Relaxed structures: Fm-3m Al(111) on P-3m1 Pr2O3(0001)

13 cells of Al(111) on 7 of Pr2O3(0001), with [13-4] along [5-4-10]; the film is strained by +1.3% and +1.3% in the plane and −0.8% along its normal. The learned potential PET-MAD placed the film on the substrate, for up to three pairs of terminations. DFT then relaxed up to 6 Å on each side of the interface, with the rest of the substrate held and the rest of the film rigid, and the same atoms of each slab alone.

The interface (Al78O63Pr42), relaxed in r2SCAN+rVV10:
183
Lattice="-1.9409 10.0852 0 -7.7636 -6.7234 0 0 0 44.8" pbc="T T F"
O -7.764 -4.485 7.099
O -5.823 -1.123 7.099
O -1.942 -1.123 7.099
O -7.764 2.239 7.099
O -3.883 2.239 7.099
O -5.823 5.6 7.099
O -1.942 5.6 7.099
Pr -7.766 -2.245 7.756
Pr -3.884 -2.245 7.756
Pr -5.825 1.116 7.756
Pr -1.943 1.116 7.756
Pr -7.766 4.478 7.756
Pr -3.884 4.478 7.756
Pr -1.943 7.84 7.756
O -7.761 -6.717 9.309
O -5.82 -3.355 9.309
O -7.761 0.006 9.309
O -3.879 0.006 9.309
O -5.82 3.368 9.309
O -1.938 3.368 9.309
O -3.879 6.73 9.309
Pr -7.766 -4.484 10.823
Pr -5.825 -1.122 10.823
Pr -1.943 -1.122 10.823
Pr -7.766 2.24 10.823
Pr -3.884 2.24 10.823
Pr -5.825 5.601 10.823
Pr -1.943 5.601 10.823
O -7.762 -2.24 11.506
O -3.88 -2.24 11.506
O -5.821 1.121 11.506
O -1.939 1.121 11.506
O -7.762 4.483 11.506
O -3.88 4.483 11.506
O -1.939 7.845 11.506
O -7.764 -4.482 13.298
O -5.823 -1.121 13.298
O -1.941 -1.121 13.298
O -7.764 2.241 13.298
O -3.882 2.241 13.298
O -5.823 5.603 13.298
O -1.941 5.603 13.298
Pr -7.764 -2.241 13.947
Pr -3.882 -2.241 13.947
Pr -5.823 1.121 13.947
Pr -1.941 1.121 13.947
Pr -7.764 4.482 13.947
Pr -3.882 4.482 13.947
Pr -1.941 7.844 13.947
O -5.823 -3.362 15.434
O -7.764 0 15.434
O -3.882 0 15.434
O 0 0 15.434
O -5.823 3.362 15.434
O -1.941 3.362 15.434
O -3.882 6.724 15.434
Pr -7.764 -4.482 16.921
Pr -5.823 -1.121 16.921
Pr -1.941 -1.121 16.921
Pr -7.764 2.241 16.921
Pr -3.882 2.241 16.921
Pr -5.823 5.603 16.921
Pr -1.941 5.603 16.921
O -7.764 -2.241 17.57
O -3.882 -2.241 17.57
O -5.823 1.121 17.57
O -1.941 1.121 17.57
O -7.764 4.482 17.57
O -3.882 4.482 17.57
O -1.941 7.844 17.57
O -1.952 5.572 19.272
O -5.829 5.671 19.348
O -7.77 -4.529 19.39
O -1.936 -1.143 19.358
O -3.964 2.247 19.397
O -7.735 2.253 19.437
O -5.74 -1.101 19.452
Pr -7.737 -2.229 19.944
Pr -2.003 1.111 19.958
Pr -7.71 4.526 20.008
Pr -3.901 4.522 19.98
Pr -1.942 7.797 19.993
Pr -5.864 1.091 20.12
Pr -3.811 -2.244 20.189
O -7.967 -0.245 21.42
O -3.65 6.606 21.447
O -6.081 -3.414 21.514
O -2.014 3.368 21.514
O -3.429 0.224 21.637
O -5.874 3.779 21.709
O -1.94 10.004 21.766
Pr -7.851 -4.468 22.737
O -5.93 1.102 22.677
O -3.868 -2.253 22.752
Pr -1.946 5.574 22.806
Pr -3.937 2.235 22.98
Pr -5.88 -1.175 23.139
Pr -1.956 -1.024 23.223
Pr -7.822 2.332 23.173
Pr -5.845 5.599 23.274
O -7.876 -2.359 23.816
O -1.95 1.39 23.939
O -3.754 4.487 23.891
O -8.02 4.638 23.931
O -1.825 7.659 23.893
Al -8.092 -2.427 25.631
Al -6.624 -5.2 25.691
Al -1.849 1.793 25.714
Al -3.304 4.546 25.668
Al -1.639 7.089 25.657
Al -3.731 -0.434 26.111
Al -5.278 -2.757 26.211
Al -6.562 -0.126 26.2
Al -4.798 2.154 26.232
Al -4.41 7.155 26.224
Al -0.772 -0.603 26.375
Al -7.601 2.394 26.382
Al -5.945 4.755 26.433
Al -1.819 3.542 28.23
Al -6.772 -3.447 28.42
Al -7.991 -0.9 28.394
Al -3.417 1.203 28.409
Al -3.015 6.091 28.383
Al -2.295 -1.38 28.502
Al -5.139 -1.119 28.461
Al -0.609 1.019 28.461
Al -6.285 1.448 28.517
Al -9.153 1.656 28.485
Al -4.601 3.786 28.509
Al -7.527 4.075 28.53
Al -5.861 6.406 28.54
Al -5.402 -4.396 30.736
Al -8.239 -4.138 30.736
Al -3.76 -2.069 30.736
Al -6.597 -1.811 30.736
Al -2.118 0.258 30.736
Al -4.955 0.517 30.736
Al -7.791 0.775 30.736
Al -3.312 2.844 30.736
Al -6.149 3.103 30.736
Al -8.986 3.361 30.736
Al -1.67 5.171 30.736
Al -4.507 5.43 30.736
Al -2.864 7.757 30.736
Al -6.896 -5.086 33.014
Al -5.253 -2.759 33.014
Al -8.09 -2.5 33.014
Al -3.611 -0.431 33.014
Al -6.448 -0.173 33.014
Al -1.969 1.896 33.014
Al -4.805 2.155 33.014
Al -7.642 2.413 33.014
Al -3.163 4.482 33.014
Al -6 4.74 33.014
Al -1.521 6.809 33.014
Al -4.357 7.068 33.014
Al -2.715 9.395 33.014
Al -6.745 -3.451 35.287
Al -2.266 -1.383 35.287
Al -5.103 -1.124 35.287
Al -7.94 -0.865 35.287
Al -0.624 0.945 35.287
Al -3.461 1.203 35.287
Al -6.297 1.462 35.287
Al -9.134 1.721 35.287
Al -1.818 3.531 35.287
Al -4.655 3.789 35.287
Al -7.492 4.048 35.287
Al -3.013 6.117 35.287
Al -5.85 6.375 35.287
Al -5.406 -4.403 37.588
Al -8.242 -4.145 37.588
Al -3.763 -2.076 37.588
Al -6.6 -1.817 37.588
Al -2.121 0.252 37.588
Al -4.958 0.51 37.588
Al -7.795 0.769 37.588
Al -3.316 2.837 37.588
Al -6.152 3.096 37.588
Al -8.989 3.355 37.588
Al -1.673 5.165 37.588
Al -4.51 5.423 37.588
Al -2.868 7.751 37.588

The strained slab of Fm-3m Al(111) alone (Al78), relaxed in r2SCAN+rVV10:
78
Lattice="-1.9409 10.0852 0 -7.7636 -6.7234 0 0 0 25.6" pbc="T T F"
Al -6.921 -5.095 7.072
Al -5.279 -2.768 7.072
Al -8.116 -2.509 7.072
Al -3.637 -0.44 7.072
Al -6.473 -0.182 7.072
Al -1.994 1.887 7.072
Al -4.831 2.145 7.072
Al -7.668 2.404 7.072
Al -3.189 4.473 7.072
Al -6.025 4.731 7.072
Al -1.546 6.8 7.072
Al -4.383 7.059 7.072
Al -2.741 9.386 7.072
Al -6.761 -3.46 9.394
Al -2.282 -1.391 9.394
Al -5.119 -1.133 9.394
Al -7.955 -0.874 9.394
Al -0.64 0.936 9.394
Al -3.476 1.195 9.394
Al -6.313 1.453 9.394
Al -9.15 1.712 9.394
Al -1.834 3.522 9.394
Al -4.671 3.781 9.394
Al -7.507 4.039 9.394
Al -3.028 6.108 9.394
Al -5.865 6.367 9.394
Al -5.426 -4.405 11.661
Al -3.784 -2.077 11.661
Al -6.62 -1.819 11.661
Al -2.141 0.25 11.661
Al -4.978 0.509 11.661
Al -7.815 0.767 11.661
Al -0.499 2.577 11.661
Al -3.336 2.836 11.661
Al -6.172 3.095 11.661
Al -9.009 3.353 11.661
Al -1.693 5.163 11.661
Al -4.53 5.422 11.661
Al -2.888 7.749 11.661
Al -6.919 -5.094 13.939
Al -5.277 -2.767 13.939
Al -8.113 -2.508 13.939
Al -3.634 -0.44 13.939
Al -6.471 -0.181 13.939
Al -1.992 1.888 13.939
Al -4.829 2.146 13.939
Al -7.665 2.405 13.939
Al -3.186 4.474 13.939
Al -6.023 4.732 13.939
Al -1.544 6.801 13.939
Al -4.381 7.06 13.939
Al -2.739 9.387 13.939
Al -6.769 -3.459 16.213
Al -2.29 -1.391 16.213
Al -5.126 -1.132 16.213
Al -7.963 -0.874 16.213
Al -0.647 0.937 16.213
Al -3.484 1.195 16.213
Al -6.321 1.454 16.213
Al -9.158 1.712 16.213
Al -1.842 3.523 16.213
Al -4.679 3.781 16.213
Al -7.515 4.04 16.213
Al -3.036 6.109 16.213
Al -5.873 6.367 16.213
Al -5.429 -4.411 18.513
Al -3.787 -2.084 18.513
Al -6.623 -1.825 18.513
Al -2.144 0.243 18.513
Al -4.981 0.502 18.513
Al -7.818 0.761 18.513
Al -0.502 2.571 18.513
Al -3.339 2.829 18.513
Al -6.176 3.088 18.513
Al -9.012 3.347 18.513
Al -1.697 5.157 18.513
Al -4.533 5.415 18.513
Al -2.891 7.743 18.513
